Relaxed structures from a DFT study of C2H4 adsorbed on Ru(10-11)

They can include metastable forms and reference structures, such as a clean host or a free molecule. Learned potentials proposed many of the starting structures, and made any amorphous part.

A slab (C2H4Ru56), relaxed in rev-vdW-DF2 with the first 28 atoms held:
62
Lattice="9.7555 0 0 -4.8777 9.4871 0 0 0 22.5" pbc="T T F"
Ru 3.493 0 6
Ru 8.371 1.355 6
Ru 3.493 2.711 6
Ru -1.385 4.066 6
Ru 3.493 5.421 6
Ru -1.385 6.777 6
Ru 3.493 8.132 6
Ru 0.866 0 6.343
Ru 5.743 1.355 6.343
Ru 0.866 2.711 6.343
Ru 5.744 4.066 6.343
Ru 0.866 5.421 6.343
Ru 5.744 6.777 6.343
Ru 0.866 8.132 6.343
Ru 7.241 0 8.058
Ru 2.363 1.355 8.058
Ru 7.241 2.711 8.058
Ru 2.363 4.066 8.058
Ru -2.515 5.421 8.058
Ru 2.363 6.777 8.058
Ru -2.515 8.132 8.058
Ru 4.614 0 8.401
Ru -0.264 1.355 8.401
Ru 4.614 2.711 8.401
Ru -0.264 4.066 8.401
Ru 4.614 5.421 8.401
Ru -0.264 6.777 8.401
Ru 4.614 8.132 8.401
Ru 1.219 5.433 10.12
Ru 1.228 8.129 10.147
Ru 1.221 0.009 10.155
Ru 6.099 1.365 10.154
Ru 1.232 2.725 10.16
Ru 6.098 4.08 10.157
Ru 6.103 6.772 10.169
Ru 8.354 0.004 10.486
Ru 3.468 1.362 10.482
Ru 8.357 2.714 10.48
Ru 3.463 4.084 10.492
Ru -1.397 5.425 10.482
Ru 3.485 6.784 10.488
Ru -1.412 8.14 10.486
Ru 5.017 -0.001 12.138
Ru 0.134 1.369 12.142
Ru 5.033 2.693 12.119
Ru 0.104 4.072 12.137
Ru 0.155 6.775 12.14
Ru 5.021 8.152 12.139
Ru 5.014 5.425 12.211
Ru 2.347 0.007 12.427
Ru 7.231 1.355 12.427
Ru 7.242 4.061 12.428
Ru -2.503 6.79 12.436
Ru 2.345 8.153 12.424
Ru 2.366 2.706 12.473
Ru 2.323 5.438 12.533
H 4.765 4.898 14.142
C 3.69 5.275 14.191
H 3.089 3.169 14.322
C 2.677 4.23 14.289
H 3.618 6.143 14.852
H 1.866 4.357 15.012

A slab (C2H4Ru56), relaxed in rev-vdW-DF2 with the first 28 atoms held:
62
Lattice="9.7555 0 0 -4.8777 9.4871 0 0 0 22.5" pbc="T T F"
Ru 3.493 0 6
Ru 8.371 1.355 6
Ru 3.493 2.711 6
Ru -1.385 4.066 6
Ru 3.493 5.421 6
Ru -1.385 6.777 6
Ru 3.493 8.132 6
Ru 0.866 0 6.343
Ru 5.743 1.355 6.343
Ru 0.866 2.711 6.343
Ru 5.744 4.066 6.343
Ru 0.866 5.421 6.343
Ru 5.744 6.777 6.343
Ru 0.866 8.132 6.343
Ru 7.241 0 8.058
Ru 2.363 1.355 8.058
Ru 7.241 2.711 8.058
Ru 2.363 4.066 8.058
Ru -2.515 5.421 8.058
Ru 2.363 6.777 8.058
Ru -2.515 8.132 8.058
Ru 4.614 0 8.401
Ru -0.264 1.355 8.401
Ru 4.614 2.711 8.401
Ru -0.264 4.066 8.401
Ru 4.614 5.421 8.401
Ru -0.264 6.777 8.401
Ru 4.614 8.132 8.401
Ru 6.107 1.363 10.144
Ru 1.226 0.005 10.161
Ru 1.231 2.718 10.164
Ru 6.102 4.067 10.154
Ru 1.218 5.429 10.15
Ru 6.095 6.783 10.155
Ru 1.223 8.143 10.151
Ru 8.373 0.01 10.495
Ru 3.475 1.359 10.477
Ru -1.385 2.705 10.488
Ru 3.473 4.075 10.486
Ru -1.408 5.432 10.481
Ru 3.471 6.778 10.49
Ru -1.406 8.135 10.486
Ru 5.025 0.004 12.13
Ru 5.014 2.717 12.131
Ru 0.111 4.108 12.13
Ru 5.006 5.417 12.146
Ru 0.134 6.79 12.143
Ru 5.001 8.123 12.147
Ru 0.106 1.371 12.191
Ru 7.202 1.361 12.423
Ru 7.215 4.07 12.428
Ru 2.338 5.445 12.424
Ru -2.536 6.768 12.425
Ru 2.342 8.135 12.428
Ru 2.354 2.737 12.516
Ru -2.491 9.431 12.455
H 0.212 1.435 14.17
C 1.139 2.11 14.202
C 2.4 1.398 14.255
H 2.317 0.259 14.381
H 3.219 1.751 14.889
H 0.927 2.957 14.862

A slab (C2H4Ru56), relaxed in rev-vdW-DF2 with the first 28 atoms held:
62
Lattice="9.7555 0 0 -4.8777 9.4871 0 0 0 22.5" pbc="T T F"
Ru 3.493 0 6
Ru 8.371 1.355 6
Ru 3.493 2.711 6
Ru -1.385 4.066 6
Ru 3.493 5.421 6
Ru -1.385 6.777 6
Ru 3.493 8.132 6
Ru 0.866 0 6.343
Ru 5.743 1.355 6.343
Ru 0.866 2.711 6.343
Ru 5.744 4.066 6.343
Ru 0.866 5.421 6.343
Ru 5.744 6.777 6.343
Ru 0.866 8.132 6.343
Ru 7.241 0 8.058
Ru 2.363 1.355 8.058
Ru 7.241 2.711 8.058
Ru 2.363 4.066 8.058
Ru -2.515 5.421 8.058
Ru 2.363 6.777 8.058
Ru -2.515 8.132 8.058
Ru 4.614 0 8.401
Ru -0.264 1.355 8.401
Ru 4.614 2.711 8.401
Ru -0.264 4.066 8.401
Ru 4.614 5.421 8.401
Ru -0.264 6.777 8.401
Ru 4.614 8.132 8.401
Ru 1.223 2.722 10.146
Ru 1.224 5.425 10.145
Ru 1.215 0.009 10.154
Ru 6.098 1.358 10.154
Ru 6.108 4.072 10.179
Ru 6.096 6.789 10.157
Ru 1.214 8.137 10.154
Ru 8.344 0.01 10.495
Ru 3.482 1.365 10.487
Ru 8.354 2.703 10.476
Ru 3.49 4.071 10.491
Ru -1.403 5.44 10.474
Ru 3.481 6.779 10.483
Ru -1.413 8.132 10.497
Ru 0.139 1.37 12.147
Ru 0.108 4.073 12.139
Ru 0.142 6.774 12.144
Ru 5.002 8.161 12.146
Ru 0.126 9.471 12.144
Ru 5.01 2.693 12.181
Ru 5.009 5.452 12.179
Ru 2.338 0.018 12.424
Ru 7.255 1.31 12.424
Ru 2.322 2.728 12.417
Ru 2.324 5.418 12.416
Ru -2.5 6.835 12.423
Ru 2.337 8.128 12.427
Ru 7.225 4.071 12.505
H 4.932 2.891 14.16
C 5.986 3.345 14.168
C 5.989 4.805 14.17
H 4.938 5.264 14.161
H 6.601 2.782 14.88
H 6.607 5.364 14.882

A slab (C2H4Ru56), relaxed in rev-vdW-DF2 with the first 28 atoms held:
62
Lattice="9.7555 0 0 -4.8777 9.4871 0 0 0 22.5" pbc="T T F"
Ru 3.493 0 6
Ru 8.371 1.355 6
Ru 3.493 2.711 6
Ru -1.385 4.066 6
Ru 3.493 5.421 6
Ru -1.385 6.777 6
Ru 3.493 8.132 6
Ru 0.866 0 6.343
Ru 5.743 1.355 6.343
Ru 0.866 2.711 6.343
Ru 5.744 4.066 6.343
Ru 0.866 5.421 6.343
Ru 5.744 6.777 6.343
Ru 0.866 8.132 6.343
Ru 7.241 0 8.058
Ru 2.363 1.355 8.058
Ru 7.241 2.711 8.058
Ru 2.363 4.066 8.058
Ru -2.515 5.421 8.058
Ru 2.363 6.777 8.058
Ru -2.515 8.132 8.058
Ru 4.614 0 8.401
Ru -0.264 1.355 8.401
Ru 4.614 2.711 8.401
Ru -0.264 4.066 8.401
Ru 4.614 5.421 8.401
Ru -0.264 6.777 8.401
Ru 4.614 8.132 8.401
Ru 6.106 1.364 10.149
Ru 1.228 8.137 10.147
Ru 1.224 0.008 10.151
Ru 1.223 2.713 10.151
Ru 6.093 4.074 10.154
Ru 1.215 5.43 10.155
Ru 6.099 6.789 10.152
Ru 8.346 0.005 10.485
Ru 3.49 1.343 10.498
Ru 8.349 2.716 10.491
Ru 3.468 4.08 10.482
Ru -1.412 5.42 10.482
Ru 3.474 6.783 10.493
Ru -1.387 8.155 10.498
Ru 0.135 1.367 12.146
Ru 4.995 2.751 12.131
Ru 0.137 4.065 12.146
Ru 5.012 5.436 12.148
Ru 0.118 6.75 12.131
Ru 5.011 8.133 12.146
Ru 4.995 0.009 12.245
Ru 2.323 0.009 12.431
Ru 7.256 1.398 12.45
Ru 2.336 2.722 12.425
Ru 7.218 4.087 12.425
Ru 2.339 5.415 12.428
Ru -2.538 6.782 12.425
Ru 2.377 8.102 12.449
C 6.236 0.018 14.063
C 4.811 0.02 14.39
H 6.797 0.943 14.41
H 1.919 8.581 14.411
H 4.395 0.941 14.806
H -0.487 8.589 14.809

A slab (C2H4Ru56), relaxed in rev-vdW-DF2 with the first 28 atoms held:
62
Lattice="9.7555 0 0 -4.8777 9.4871 0 0 0 22.5" pbc="T T F"
Ru 3.493 0 6
Ru 8.371 1.355 6
Ru 3.493 2.711 6
Ru -1.385 4.066 6
Ru 3.493 5.421 6
Ru -1.385 6.777 6
Ru 3.493 8.132 6
Ru 0.866 0 6.343
Ru 5.743 1.355 6.343
Ru 0.866 2.711 6.343
Ru 5.744 4.066 6.343
Ru 0.866 5.421 6.343
Ru 5.744 6.777 6.343
Ru 0.866 8.132 6.343
Ru 7.241 0 8.058
Ru 2.363 1.355 8.058
Ru 7.241 2.711 8.058
Ru 2.363 4.066 8.058
Ru -2.515 5.421 8.058
Ru 2.363 6.777 8.058
Ru -2.515 8.132 8.058
Ru 4.614 0 8.401
Ru -0.264 1.355 8.401
Ru 4.614 2.711 8.401
Ru -0.264 4.066 8.401
Ru 4.614 5.421 8.401
Ru -0.264 6.777 8.401
Ru 4.614 8.132 8.401
Ru 1.229 8.139 10.144
Ru 1.226 0.009 10.162
Ru 6.1 1.359 10.152
Ru 1.218 2.72 10.153
Ru 6.098 4.073 10.15
Ru 1.225 5.434 10.155
Ru 6.109 6.784 10.164
Ru 8.371 0 10.492
Ru 3.471 1.362 10.487
Ru 8.349 2.721 10.488
Ru 3.473 4.067 10.482
Ru -1.404 5.423 10.484
Ru 3.492 6.79 10.489
Ru -1.402 8.137 10.479
Ru 5.026 0.007 12.131
Ru 0.124 1.379 12.145
Ru 5.012 2.711 12.143
Ru 0.124 4.083 12.146
Ru 4.993 5.396 12.131
Ru 0.138 6.78 12.132
Ru 4.984 8.135 12.189
Ru 7.22 1.366 12.429
Ru 2.34 2.735 12.422
Ru 7.217 4.056 12.425
Ru 2.34 5.428 12.431
Ru 2.325 8.14 12.423
Ru 2.384 0.071 12.457
Ru -2.522 6.768 12.517
C -3.733 7.388 14.203
H 5.088 8.054 14.168
C -2.479 8.109 14.257
H -2.567 9.248 14.384
H 5.816 6.541 14.866
H -1.657 7.761 14.892
